Relaxed structures: Ru3CuGa4

Hydrostatic pressure was applied to Ru3CuGa4. The atoms and the lattice relaxed at each pressure.

Ru3CuGa4 (R-3m), at 4 GPa, relaxed in r2SCAN (VASP):
{"group": "R-3m", "cell": {"a": 4.212, "c": 20.549}, "sites": [["Cu", "3b", 0, 0, 0.5], ["Ga", "6c", 0, 0, 0.1225], ["Ga", "6c", 0, 0, 0.3731], ["Ru", "3a", 0, 0, 0], ["Ru", "6c", 0, 0, 0.2447]]}

Ru3CuGa4 (R-3m), at 4 GPa, relaxed in PBEsol (GPAW):
{"group": "R-3m", "cell": {"a": 4.206, "c": 20.504}, "sites": [["Cu", "3b", 0, 0, 0.5], ["Ga", "6c", 0, 0, 0.1225], ["Ga", "6c", 0, 0, 0.3731], ["Ru", "3a", 0, 0, 0], ["Ru", "6c", 0, 0, 0.2449]]}

Ru3CuGa4 (R-3m), at 8 GPa, relaxed in r2SCAN (VASP):
{"group": "R-3m", "cell": {"a": 4.188, "c": 20.428}, "sites": [["Cu", "3b", 0, 0, 0.5], ["Ga", "6c", 0, 0, 0.1226], ["Ga", "6c", 0, 0, 0.3733], ["Ru", "3a", 0, 0, 0], ["Ru", "6c", 0, 0, 0.2448]]}

Ru3CuGa4 (R-3m), at 8 GPa, relaxed in PBEsol (GPAW):
{"group": "R-3m", "cell": {"a": 4.182, "c": 20.386}, "sites": [["Cu", "3b", 0, 0, 0.5], ["Ga", "6c", 0, 0, 0.1227], ["Ga", "6c", 0, 0, 0.3733], ["Ru", "3a", 0, 0, 0], ["Ru", "6c", 0, 0, 0.245]]}

Ru3CuGa4 (R-3m), at 12 GPa, relaxed in r2SCAN (VASP):
{"group": "R-3m", "cell": {"a": 4.165, "c": 20.315}, "sites": [["Cu", "3b", 0, 0, 0.5], ["Ga", "6c", 0, 0, 0.1228], ["Ga", "6c", 0, 0, 0.3735], ["Ru", "3a", 0, 0, 0], ["Ru", "6c", 0, 0, 0.2449]]}

Ru3CuGa4 (R-3m), at 12 GPa, relaxed in PBEsol (GPAW):
{"group": "R-3m", "cell": {"a": 4.16, "c": 20.278}, "sites": [["Cu", "3b", 0, 0, 0.5], ["Ga", "6c", 0, 0, 0.1228], ["Ga", "6c", 0, 0, 0.3735], ["Ru", "3a", 0, 0, 0], ["Ru", "6c", 0, 0, 0.2451]]}
